Relaxed structures from a DFT study of Sn on Ga's site at the antiphase boundary on (110) in GaAs (F-43m)

They can include metastable forms and reference structures, such as a clean host or a free molecule. Learned potentials proposed many of the starting structures, and made any amorphous part.

A guest at one site (As108Ga107Sn, charge +1), relaxed in r2SCAN:
216
Lattice="0 11.3361 0 -12.0237 0 0 0 0 36.1577" pbc="T T T"
As -8.016 4.409 0.947
As -4.008 4.409 0.947
As 0 4.409 0.946
As -8.016 10.077 0.947
As -4.008 10.077 0.947
As 0 10.077 0.947
Ga -10.02 2.995 0.957
Ga -6.012 2.995 0.957
Ga -2.004 2.995 0.957
Ga -10.02 8.663 0.957
Ga -6.012 8.663 0.958
Ga -2.004 8.663 0.957
Ga -8.016 0.16 2.939
Ga -4.008 0.16 2.939
Ga 0 0.16 2.939
Ga -8.016 5.828 2.939
Ga -4.008 5.828 2.939
Ga 0 5.828 2.937
As -10.02 1.574 2.967
As -6.012 1.574 2.968
As -2.004 1.574 2.967
As -10.02 7.242 2.968
As -6.012 7.242 2.968
As -2.004 7.242 2.968
As -8.016 4.423 4.939
As -4.008 4.423 4.939
As 0 4.423 4.936
As -8.016 10.091 4.939
As -4.008 10.091 4.939
As 0 10.091 4.939
Ga -10.02 3.015 4.96
Ga -6.012 3.015 4.961
Ga -2.004 3.015 4.96
Ga -10.02 8.683 4.96
Ga -6.012 8.683 4.961
Ga -2.004 8.683 4.96
As -10.02 1.492 6.926
As -6.012 1.493 6.927
As -2.004 1.492 6.926
As -10.02 7.162 6.927
As -6.012 7.161 6.927
As -2.004 7.162 6.927
Ga -8.015 0.042 7.025
Ga -4.009 0.042 7.025
Ga 0 0.042 7.026
Ga -8.016 5.711 7.025
Ga -4.008 5.711 7.025
Ga 0 5.713 7.02
Ga -8.016 4.205 8.918
Ga -4.008 4.205 8.918
Ga 0 4.203 8.909
Ga -8.014 9.873 8.919
Ga -4.01 9.873 8.919
Ga 0 9.873 8.92
As -10.02 2.754 9.026
As -6.012 2.756 9.027
As -2.004 2.754 9.026
As -10.019 8.423 9.028
As -6.012 8.421 9.029
As -2.005 8.423 9.028
Ga -10.018 1.231 10.98
Ga -6.012 1.239 10.984
Ga -2.006 1.231 10.98
As -8.016 5.491 11.017
As -4.009 5.491 11.017
As 0 5.498 11.001
Ga -10.015 6.903 10.984
Ga -6.012 6.9 10.986
Ga -2.009 6.903 10.984
As -8.012 11.163 11.014
As -4.012 11.163 11.014
As 0 11.161 11.017
As -10.012 2.672 12.988
As -6.012 2.674 12.994
As -2.012 2.672 12.988
Ga -8.01 4.094 13.013
Ga -4.014 4.095 13.013
Ga 0 4.067 12.967
As -6.012 8.337 12.99
As -10.013 8.354 12.983
As -2.011 8.354 12.983
Ga -8.005 9.762 13.008
Ga -4.019 9.762 13.008
Ga 0 9.761 13.013
As 0 5.591 14.906
Ga -10.011 1.225 14.968
Ga -2.013 1.225 14.968
Ga -6.012 1.264 15.003
As -8.01 5.51 15.019
As -4.014 5.51 15.019
Ga -6.012 6.939 15.01
Ga -9.977 6.967 15.002
Ga -2.047 6.966 15.002
As -8.003 11.165 15.019
As -4.021 11.165 15.019
As 0 11.168 15.024
As -9.907 2.59 17.031
As -2.117 2.59 17.03
As -6.012 2.665 17.031
Ga -7.976 4.124 17.03
Ga -4.048 4.124 17.031
Sn 0 4.098 17.03
As -6.012 8.341 17.031
As -10.018 8.351 17.031
As -2.007 8.351 17.031
Ga -8.009 9.766 17.03
Ga -4.015 9.766 17.03
Ga 0 9.765 17.031
As -8.01 5.51 19.042
As -4.014 5.51 19.042
As -8.003 11.165 19.042
As -4.021 11.165 19.042
As 0 11.168 19.037
Ga -10.011 1.225 19.093
Ga -2.013 1.225 19.093
Ga -6.012 1.264 19.058
Ga -6.012 6.939 19.051
Ga -9.977 6.966 19.059
Ga -2.047 6.966 19.059
As 0 5.591 19.154
Ga -8.01 4.095 21.048
Ga -4.014 4.095 21.048
Ga 0 9.761 21.048
As -10.012 2.672 21.073
As -6.012 2.674 21.067
As -2.012 2.672 21.073
Ga 0 4.067 21.093
As -6.012 8.337 21.071
As -10.013 8.354 21.078
As -2.011 8.354 21.078
Ga -8.005 9.762 21.053
Ga -4.019 9.763 21.053
As -8.015 5.491 23.044
As -4.009 5.491 23.044
As -8.012 11.163 23.047
As -4.012 11.163 23.047
As 0 11.161 23.044
Ga -10.018 1.231 23.081
Ga -6.012 1.24 23.077
Ga -2.006 1.231 23.081
As 0 5.498 23.06
Ga -10.015 6.903 23.077
Ga -6.012 6.9 23.075
Ga -2.009 6.903 23.077
As -10.02 2.754 25.035
As -6.012 2.756 25.034
As -2.004 2.754 25.035
As -10.019 8.423 25.033
As -6.012 8.421 25.032
As -2.005 8.423 25.033
Ga -8.016 4.205 25.142
Ga -4.008 4.205 25.142
Ga -8.014 9.873 25.142
Ga -4.01 9.873 25.142
Ga 0 9.873 25.141
Ga 0 4.203 25.152
Ga -8.015 0.042 27.036
Ga -4.009 0.042 27.036
Ga 0 0.042 27.035
Ga -8.016 5.711 27.035
Ga -4.008 5.711 27.035
Ga 0 5.713 27.041
As -10.02 1.492 27.135
As -6.012 1.493 27.134
As -2.004 1.492 27.135
As -10.02 7.162 27.134
As -6.012 7.161 27.134
As -2.005 7.162 27.134
Ga -10.02 3.015 29.101
Ga -6.012 3.015 29.1
Ga -2.004 3.015 29.101
As -8.016 4.423 29.121
As -4.008 4.423 29.122
As 0 4.423 29.124
Ga -10.02 8.684 29.1
Ga -6.012 8.683 29.1
Ga -2.004 8.684 29.1
As -8.016 10.091 29.122
As -4.008 10.091 29.122
As 0 10.091 29.122
Ga -8.016 0.16 31.122
Ga -4.008 0.16 31.122
Ga 0 0.16 31.122
As -10.02 1.574 31.093
As -6.012 1.574 31.093
As -2.004 1.574 31.093
Ga -8.016 5.828 31.122
Ga -4.008 5.828 31.122
Ga 0 5.828 31.124
As -10.02 7.242 31.093
As -6.012 7.242 31.093
As -2.004 7.242 31.093
Ga -10.02 2.995 33.104
Ga -6.012 2.995 33.103
Ga -2.004 2.995 33.104
As -8.016 4.409 33.114
As -4.008 4.409 33.114
As 0 4.409 33.115
Ga -10.02 8.663 33.103
Ga -6.012 8.663 33.103
Ga -2.004 8.663 33.103
As -8.016 10.077 33.114
As -4.008 10.077 33.114
As 0 10.077 33.114
Ga -8.016 0.161 35.109
Ga -4.008 0.161 35.109
Ga 0 0.16 35.109
As -10.02 1.576 35.109
As -6.012 1.576 35.109
As -2.004 1.576 35.109
Ga -8.016 5.829 35.109
Ga -4.008 5.829 35.109
Ga 0 5.829 35.109
As -10.02 7.244 35.109
As -6.012 7.244 35.109
As -2.004 7.244 35.109
